Relaxed structures: amorphous W57Nb32Ta11

A learned potential made each cell by melting and quenching, and DFT then relaxed it at 0 K.

A cell of the glass, with its volume free (Nb31Ta11W56), relaxed in r2SCAN:
98
Lattice="11.9542 0 0 0 11.9542 0 0 0 11.9542" pbc="T T T"
Nb 4.663 11.793 0.017
W 0.227 3.143 0.449
W 8.646 9.043 0.4
Nb 7.787 3.824 0.493
Ta 1.676 11.9 0.492
W 7.519 11.462 0.584
W 1.14 9.047 0.873
W 5.761 9.22 0.886
W 2.945 2.279 1.118
W 0.35 6.151 1.099
Ta 10.682 11.04 1.225
W 5.794 1.882 1.324
Nb 3.413 7.262 1.3
Nb 4.691 4.443 1.411
Nb 6.381 6.723 1.563
Nb 9.229 6.449 1.927
Nb 3.39 10.166 2.025
Nb 8.31 1.325 2.27
Ta 10.387 3.687 2.4
W 11.033 8.538 2.477
Nb 1.826 4.623 2.617
W 1.067 1.806 2.813
W 8.009 9.274 2.845
W 6.126 11.171 2.842
Ta 7.044 4.183 3.037
W 0.83 10.757 3.064
Nb 1.921 7.844 3.321
W 10.607 0.971 3.477
Nb 3.378 0.621 3.637
W 3.92 3.354 3.761
W 11.628 6.141 3.785
Ta 5.01 8.627 3.757
W 4.448 5.94 3.895
Nb 6.131 1.754 4.145
W 7.164 6.742 4.088
Nb 10.308 10.422 4.507
W 9.304 5.063 4.586
W 9.681 7.759 4.603
W 8.752 2.549 4.718
W 8.081 11.825 4.763
W 2.725 10.174 4.962
W 11.525 3.371 5.086
Nb 1.754 5.467 5.233
W 0.559 0.303 5.277
W 2.006 2.578 5.519
Ta 7.288 9.233 5.496
Ta 5.349 11.436 5.6
Nb 0.51 8.589 5.679
Nb 6.628 4.198 5.798
W 3.198 7.699 5.919
W 4.569 2.021 6.214
W 5.671 7.011 6.23
W 10.02 0.788 6.319
W 11.085 6.159 6.568
W 8.246 6.486 6.601
Nb 3.904 4.828 6.736
W 2.646 11.89 6.856
Nb 7.271 1.518 7.019
Nb 9.662 8.871 7.078
Nb 9.62 3.679 7.237
W 4.8 9.577 7.195
W 0.194 1.692 7.698
W 0.818 4.173 7.692
W 1.687 6.595 7.822
Nb 7.625 10.917 7.904
Nb 11.403 11.014 7.982
W 2.136 9.442 8.119
Ta 2.963 2.399 8.187
W 7.091 8.143 8.354
W 4.193 7.457 8.505
Nb 4.954 0.173 8.649
Ta 5.677 3.053 8.575
W 6.414 5.61 8.631
W 11.728 8.093 8.664
W 9.393 1.354 8.872
Nb 9.668 6.206 9.016
W 3.421 4.947 9.416
Nb 2.169 0.005 9.587
W 10.98 3.381 9.712
W 8.252 3.801 9.737
W 9.273 8.871 9.695
W 0.46 5.454 10.21
W 1.588 2.766 10.333
Nb 6.467 9.989 10.318
W 6.958 1.319 10.452
W 0.386 10.04 10.52
Nb 9.261 11.27 10.492
Nb 11.585 0.771 10.587
Nb 1.934 7.498 10.557
W 4.205 2.292 10.783
Nb 3.421 9.64 10.937
W 5.669 4.462 10.959
Nb 7.824 6.631 11.037
Ta 4.961 7.099 11.019
Ta 10.902 7.685 11.5
W 10.08 4.933 11.707
W 9.569 1.973 11.814
W 2.594 4.901 11.852

A cell of the glass, with its volume free (Nb33Ta11W58), relaxed in r2SCAN:
102
Lattice="12.1068 0 0 0 12.1068 0 0 0 12.1068" pbc="T T T"
W 2.304 0.505 0.142
W 3.488 10.199 0.113
W 10.606 10.381 0.075
Nb 9.389 0.994 0.538
W 6.353 5.109 0.496
Nb 2.292 7.582 0.473
W 1.273 2.903 0.62
W 9.307 6.068 0.587
W 7.087 7.793 0.909
W 5.277 12.051 0.887
W 11.918 5.646 0.964
W 7.938 10.619 0.952
W 3.829 2.321 1.247
Nb 0.845 10.828 1.428
Nb 11.755 8.274 1.491
Nb 6.904 2.135 1.591
W 2.357 4.95 1.846
W 5.035 9.306 1.897
W 9.157 3.66 2.034
W 4.637 6.682 2.218
Nb 11.451 1.537 2.492
Nb 9.127 8.541 2.474
W 10.271 11.135 2.591
W 3.324 11.699 2.665
Ta 4.961 4.088 2.844
W 2.412 9.127 2.888
Nb 7.643 5.741 2.976
W 6.577 11.248 3.09
W 10.413 6.195 3.19
W 0.243 4.217 3.27
Nb 2.297 2.383 3.45
W 1.195 6.881 3.389
Nb 8.498 1.052 3.528
W 5.177 1.369 3.625
W 6.613 8.373 3.642
W 0.791 11.705 3.88
Nb 11.506 8.988 4.242
W 10.156 3.343 4.45
W 7.066 3.146 4.501
W 3.135 5.32 4.511
W 4.008 7.852 4.581
W 6.005 5.794 4.967
Ta 4.887 10.479 5.042
Nb 10.372 12 5.148
Nb 8.786 7.561 5.342
W 1.983 9.801 5.34
Nb 8.098 10.318 5.317
Nb 2.988 0.663 5.378
Nb 0.012 1.904 5.481
W 4.216 3.201 5.651
W 11.299 6.149 5.681
W 1.102 4.318 5.862
W 8.755 4.978 5.879
Nb 6.262 0.779 6.043
W 6.256 8.404 6.314
Ta 1.76 7.043 6.355
Ta 8.869 2.176 6.613
Nb 11.031 8.856 6.849
Ta 0.498 11.376 6.79
W 6.31 3.751 7.026
W 4.483 6.155 7.001
W 3.821 8.789 7.222
Nb 1.739 1.984 7.475
W 10.917 3.867 7.453
W 7.229 6.349 7.536
W 3.404 11.333 7.471
W 9.049 11.597 7.527
W 11.179 0.906 8.222
Nb 4.405 1.786 8.153
W 9.88 6.778 8.174
Ta 6.137 10.892 8.184
Ta 2.64 4.516 8.318
W 0.253 5.961 8.329
Nb 8.287 8.986 8.311
Nb 1.303 9.099 8.323
Nb 8.378 4.308 8.668
Nb 6.984 1.726 8.841
W 5.671 7.872 8.957
Ta 11.128 10.267 9.318
Nb 1.628 12.047 9.428
Nb 2.921 6.992 9.479
Ta 5.461 4.833 9.568
W 9.608 2.183 9.727
Nb 0.267 2.959 9.686
W 3.687 9.63 9.748
W 10.406 5.188 10.229
Nb 8.96 11.388 10.178
W 4.496 12.101 10.278
Nb 2.85 2.515 10.396
W 7.563 6.548 10.451
Nb 11.86 7.53 10.746
W 1.214 5.171 10.949
Nb 6.376 9.741 10.964
W 1.108 9.894 11.052
W 7.061 0.519 11.213
W 11.751 0.576 11.223
Nb 9.191 8.461 11.183
W 5.4 2.571 11.262
Nb 8.072 3.516 11.395
W 4.962 7.441 11.499
Ta 3.776 4.967 11.754
Ta 10.899 3.325 12.105

A cell of the glass, with its volume free (Nb31Ta11W56), relaxed in r2SCAN:
98
Lattice="11.9454 0 0 0 11.9454 0 0 0 11.9454" pbc="T T T"
W 6.821 4.811 0.046
Nb 10.791 6.833 0.025
W 4.753 11.773 0.016
Nb 9.823 9.806 0.23
Nb 3.483 4.277 0.411
W 7.182 0.029 0.816
W 5.562 2.382 0.773
W 11.03 3.759 0.828
W 1.137 5.568 0.763
Ta 8.422 2.789 0.95
W 7.643 7.676 1.014
Ta 3.173 7.426 1.072
W 2.814 1.27 1.367
W 5.358 9.068 1.617
Nb 9.646 0.539 1.685
Ta 8.912 5.503 1.725
Nb 5.349 5.827 2.007
W 3.01 10.225 1.973
W 0.416 10.712 2.372
W 1.093 8.221 2.538
W 9.732 8.233 2.493
Nb 0 1.34 2.622
W 1.354 3.443 2.724
W 7.567 10.146 2.666
Nb 5.074 0.004 2.938
Nb 4.281 3.091 2.943
Nb 11.581 5.933 2.871
W 7.452 1.432 3.211
Nb 2.638 5.6 3.299
W 10.242 3.444 3.388
Nb 7.219 4.166 3.379
Ta 6.92 7.262 3.657
W 9.781 10.871 3.718
W 3.901 7.732 3.883
Nb 2.592 0.848 4.181
Ta 9.497 6.099 4.434
Nb 5.478 9.607 4.543
Nb 11.238 8.802 4.593
W 2.238 9.971 4.612
W 5.173 5.139 4.763
W 0.046 11.486 5.047
Nb 9.734 1.22 5.052
W 8.283 8.933 5.123
W 5.197 2.115 5.214
W 0.335 4.995 5.232
W 1.381 7.464 5.223
W 7.22 11.806 5.243
Ta 0.428 2.233 5.307
W 2.803 3.618 5.297
W 7.563 2.84 5.816
Ta 4.377 11.551 6.019
W 7.792 5.587 6.37
W 3.157 6.047 6.36
Nb 9.984 3.608 6.544
Nb 5.802 7.38 6.459
W 10.836 6.818 6.584
W 9.582 10.615 6.623
Nb 3.483 8.902 6.941
W 1.821 11.617 7.127
W 3.178 1.886 7.233
Nb 5.234 4.3 7.237
Nb 0.306 9.457 7.161
W 6.589 10.325 7.212
Nb 11.227 0.838 7.558
Nb 0.595 3.818 7.654
Ta 8.509 7.96 7.705
Nb 5.87 1.38 7.808
W 8.525 0.926 7.876
W 1.165 6.748 8.029
W 7.903 3.532 8.454
Ta 9.969 5.601 8.695
W 3.871 11.364 8.82
W 6.878 5.959 8.922
W 4.067 6.613 8.862
Nb 2.8 4.17 9.04
Ta 5.952 8.669 9.092
W 8.74 10.024 9.226
W 1.418 1.457 9.335
W 2.065 9.323 9.274
Nb 11.11 8.163 9.505
Nb 11.59 10.932 9.593
Nb 10.437 2.481 9.746
W 6.338 11.435 9.743
W 5.271 4.022 9.949
Nb 0.226 4.689 10.227
W 3.809 1.82 10.46
Nb 7.029 2.042 10.51
W 2.043 6.969 10.521
W 8.409 7.386 10.515
Ta 9.063 0.181 10.729
W 9.072 4.465 10.817
W 3.923 9.335 11.123
Nb 5.4 6.96 11.278
W 2.165 11.542 11.28
W 7.054 9.689 11.471
W 1.308 2.662 11.718
W 11.743 0.391 11.876
Nb 0.826 9.172 11.854

A cell of the glass, with its volume free (Nb33Ta11W58), relaxed in r2SCAN:
102
Lattice="12.0993 0 0 0 12.0993 0 0 0 12.0993" pbc="T T T"
Nb 10.338 8.22 0.119
Nb 4.453 11.879 0.109
W 6.069 9.842 0.187
W 2.9 1.894 0.282
Nb 5.85 2.426 0.431
W 7.564 7.665 0.582
Nb 0.991 4.153 0.744
W 2.378 6.407 0.692
Nb 5.051 6.849 0.801
W 8.761 10.603 0.871
Nb 3.048 9.113 0.988
W 10.631 2.98 1.357
Nb 7.064 4.671 1.38
Nb 9.82 5.663 1.585
W 11.017 0.276 1.682
W 11.956 9.946 1.69
W 8.459 1.651 1.788
Nb 3.862 3.947 1.86
W 1.899 11.795 2.095
Nb 0.326 7.206 2.254
Nb 6.621 11.926 2.324
Nb 9.519 8.438 2.494
Nb 4.065 1.259 2.653
W 1.141 2.166 2.778
Nb 6.255 8.672 2.874
Nb 4.336 10.594 2.951
W 6.28 2.8 3.244
W 5.093 5.661 3.441
W 7.666 6.431 3.368
W 3.455 7.592 3.36
W 9.343 11.058 3.445
W 11.799 4.311 3.528
W 2.114 5.213 3.493
W 1.734 9.593 3.637
Ta 8.893 4.005 3.796
W 10.496 1.878 4.005
W 10.511 6.412 4.28
W 8.127 0.916 4.483
W 11.277 9.092 4.51
Nb 12.081 11.768 4.458
W 3.55 3.263 4.633
W 2.593 0.225 4.895
W 8.595 8.402 5.008
Nb 6.63 10.515 4.978
Nb 5.25 1.068 5.135
Ta 1.306 7.3 5.16
Nb 6.31 4.573 5.343
W 3.994 9.314 5.335
W 0.813 2.389 5.358
Ta 6.077 7.465 5.663
Nb 3.668 5.774 6.091
W 10.591 4.01 6.197
W 8.609 5.887 6.164
Nb 9.353 10.551 6.188
Nb 8.063 2.718 6.413
Nb 0.998 4.977 6.439
Nb 1.48 9.785 6.396
Ta 10.614 0.93 6.668
W 11.021 7.393 6.706
Nb 7.382 0.052 7.071
W 1.293 0.305 7.237
Nb 3.06 2.447 7.263
Nb 4.051 11.094 7.362
W 6.398 9.424 7.592
Ta 5.557 3.775 7.784
Nb 3.876 8.197 7.761
W 11.335 10.289 7.826
W 5.309 1.202 7.895
W 0.303 2.961 8.017
Nb 8.633 7.927 8.048
W 6.068 6.373 8.183
Ta 1.267 7.35 8.191
W 8.142 4.594 8.396
W 10.716 5.429 8.633
W 9.795 2.471 8.699
W 3.365 4.921 8.761
W 1.44 10.104 9.108
Ta 9.124 11.663 9.052
W 11.915 0.634 9.376
W 7.268 2.118 9.55
W 3.051 0.271 9.592
W 10.971 8.137 9.558
Nb 6.117 11.21 9.605
W 1.136 5.413 10.02
W 4.625 2.43 10.067
W 1.839 2.636 10.079
W 6.156 8.134 10.164
Nb 3.572 7.184 10.279
W 3.827 9.804 10.38
W 8.407 9.484 10.484
W 11.359 3.367 10.597
Ta 6.08 4.981 10.592
Nb 8.595 6.414 10.568
Ta 11.03 10.652 10.978
W 9.829 1.035 11.313
Ta 8.711 3.549 11.329
Ta 0.966 8.298 11.273
W 3.532 4.501 11.359
W 7.362 0.352 11.63
W 11.286 5.845 11.562
Nb 1.577 11.16 11.641
W 0.384 1.375 12.032

A cell of the glass, with its volume free (Nb31Ta11W56), relaxed in r2SCAN:
98
Lattice="11.9728 0 0 0 11.9728 0 0 0 11.9728" pbc="T T T"
Nb 9.479 6.133 0.019
W 0.289 7.29 0.004
W 10.926 1.926 0.427
W 6.237 2.164 0.412
W 10.048 8.757 0.397
W 10.548 11.342 0.364
W 5.641 9.08 0.642
W 4.071 3.612 0.672
Ta 11.638 4.644 0.889
W 8.002 10.381 0.882
W 1.532 2.779 1.316
Nb 8.574 3.661 1.527
W 0.494 9.754 1.476
Ta 5.856 11.761 1.562
W 2.63 5.68 1.671
Nb 7.745 7.204 1.93
W 8.812 0.852 2.094
W 3.637 10.058 2.113
Nb 3.392 0.932 2.185
W 5.721 4.902 2.329
Nb 0.08 0.215 2.419
Nb 4.647 7.488 2.425
Nb 11.113 7.34 2.545
W 1.904 8.016 2.696
W 11.021 2.635 2.92
W 9.613 9.931 2.864
Nb 6.084 2.229 3.249
W 3.477 3.529 3.289
Ta 6.607 9.444 3.367
W 0.848 4.68 3.551
W 10.158 4.999 3.714
W 7.59 4.908 4.094
Nb 1.403 1.8 4.201
Nb 2.051 10.908 4.18
W 4.905 11.519 4.23
W 8.678 2.466 4.327
W 3.384 6.009 4.283
W 7.567 11.873 4.308
W 10.346 0.235 4.447
Ta 9.203 7.482 4.502
W 11.528 9.685 4.666
Nb 6.01 7.022 4.776
Nb 0.609 7.122 4.848
Nb 3.794 8.853 4.957
W 3.799 1.708 5.227
W 5.434 4.034 5.346
Ta 11.276 3.006 5.56
W 2.382 4.151 5.773
Nb 8.915 9.981 5.763
W 6.183 10.256 6.213
Nb 0.302 0.072 6.399
Nb 6.52 1.51 6.427
W 8.694 4.014 6.436
W 3.317 11.401 6.547
W 9.563 1.189 6.729
Nb 11.281 5.559 6.675
W 1.285 9.458 6.731
Nb 7.564 6.618 6.755
W 2.373 7.052 6.804
Nb 10.48 7.953 7.042
W 4.489 5.554 7.212
W 1.437 2.231 7.349
W 4.84 8.481 7.496
Nb 4.009 2.48 7.83
W 6.472 4.042 8.009
Nb 10.846 10.311 8.091
W 11.031 3.346 8.231
Nb 7.952 11.757 8.271
Ta 1.843 4.771 8.407
Nb 7.707 8.973 8.384
Ta 4.968 11.387 8.572
W 8.514 2.502 8.766
Nb 8.91 5.608 8.882
W 2.738 9.503 8.948
Nb 1.837 0.054 8.958
W 6.271 6.472 9.221
Nb 0.942 7.499 9.218
W 3.586 6.868 9.399
W 6.141 1.75 9.607
Ta 10.877 0.816 9.661
W 10.295 7.983 9.827
Nb 4.398 4.184 9.94
W 11.48 5.458 9.986
W 5.174 8.877 10.103
W 9.184 10.429 10.31
Ta 0.91 2.829 10.414
Ta 0.313 9.947 10.606
W 9.905 3.577 10.771
W 6.476 11.14 10.79
Nb 7.138 4.232 10.947
Nb 3.787 1.343 10.958
W 7.635 7.985 11.042
W 8.395 1.205 11.231
Nb 2.103 5.356 11.154
W 3.468 10.718 11.372
Ta 1.24 0.335 11.824
Nb 5.077 6.325 11.819
W 2.825 8.217 11.843

A cell of the glass, with its volume free (Nb33Ta11W58), relaxed in r2SCAN:
102
Lattice="12.1079 0 0 0 12.1079 0 0 0 12.1079" pbc="T T T"
Nb 10.559 3.2 0.016
W 3.985 0.717 0.117
W 6.232 8.714 0.201
W 8.805 1.129 0.337
W 1.308 1.567 0.393
W 10.889 6.407 0.43
Nb 3.143 5.501 0.605
Nb 6.766 11.363 0.556
W 0.865 4.152 1.115
Nb 8.55 5.405 1.092
Nb 8.838 8.709 1.088
W 6.172 1.861 1.22
W 4.173 10.333 1.311
W 9.935 11.125 1.299
W 3.405 2.74 1.664
Nb 5.786 4.593 1.865
W 11.135 1.406 1.965
Nb 11.618 9.012 1.951
Nb 2.176 8.345 2.213
W 8.367 2.839 2.283
W 4.754 7.554 2.289
W 10.65 4.27 2.575
Nb 2.006 12.098 2.574
W 7.293 7.173 2.697
W 0.499 6.202 2.78
W 6.573 10.028 2.75
W 8.357 0.279 3.129
W 5.01 0.364 3.074
W 9.905 6.897 3.061
W 3.036 4.928 3.211
W 0.785 3.305 3.639
Ta 11.24 11.347 3.651
Nb 5.511 3.008 3.907
W 4.144 9.854 3.854
Nb 9.031 9.611 3.981
Nb 8.143 4.695 4.166
W 2.829 1.913 4.337
W 10.307 2.163 4.418
Nb 5.468 5.887 4.484
W 11.826 8.089 4.499
Nb 1.639 10.062 4.623
W 3.114 7.37 4.652
W 6.323 8.536 4.774
W 10.782 5.084 5.086
W 6.471 11.355 5.256
Ta 0.527 0.595 5.436
Nb 7.722 2.06 5.476
Nb 8.74 7.305 5.491
W 3.562 11.847 5.516
Nb 3.308 4.075 5.811
Nb 1.116 5.812 5.788
Ta 9.412 11.918 5.81
W 11.423 10.198 6.323
Ta 0.308 3.041 6.37
Nb 5.131 1.668 6.507
W 6.056 4.366 6.5
W 4.189 9.268 6.524
Ta 1.538 8.478 6.796
W 6.367 7.061 6.91
W 8.587 4.831 7.012
Nb 11.032 7.587 7.135
W 7.151 9.674 7.216
W 9.879 2.392 7.282
Ta 3.738 6.49 7.42
W 1.846 11.047 7.411
Nb 2.367 1.597 7.695
Nb 11.263 4.984 7.91
Nb 7.916 0.184 8.044
Nb 4.92 11.204 8.139
W 11.365 0.262 8.199
W 9.634 9.908 8.25
W 1.805 4.366 8.261
Nb 8.452 7.291 8.423
W 4.277 3.741 8.489
Ta 6.997 2.802 8.58
W 1.144 6.895 8.794
Ta 6.348 5.447 9.229
Nb 0.108 9.802 9.259
W 4.469 1.25 9.441
Nb 5.432 8.148 9.389
Ta 2.822 9.085 9.352
W 12.065 2.517 9.508
Ta 9.408 4.567 9.8
W 9.421 1.833 9.883
W 10.786 7.135 9.89
W 1.979 0.096 9.979
W 7.225 9.93 9.971
W 3.449 5.994 10.138
W 9.266 11.315 10.497
W 6.742 0.828 10.58
W 2.462 2.99 10.623
Nb 0.469 5.01 10.677
W 4.571 10.708 10.79
Nb 8.231 7.15 10.991
Ta 4.956 3.419 11.201
Nb 11.49 0.251 11.259
W 10.755 9.228 11.397
Nb 7.568 3.54 11.493
Nb 1.014 7.64 11.69
W 3.679 8.191 11.818
W 5.758 6.171 11.865
Nb 1.649 10.546 12.087
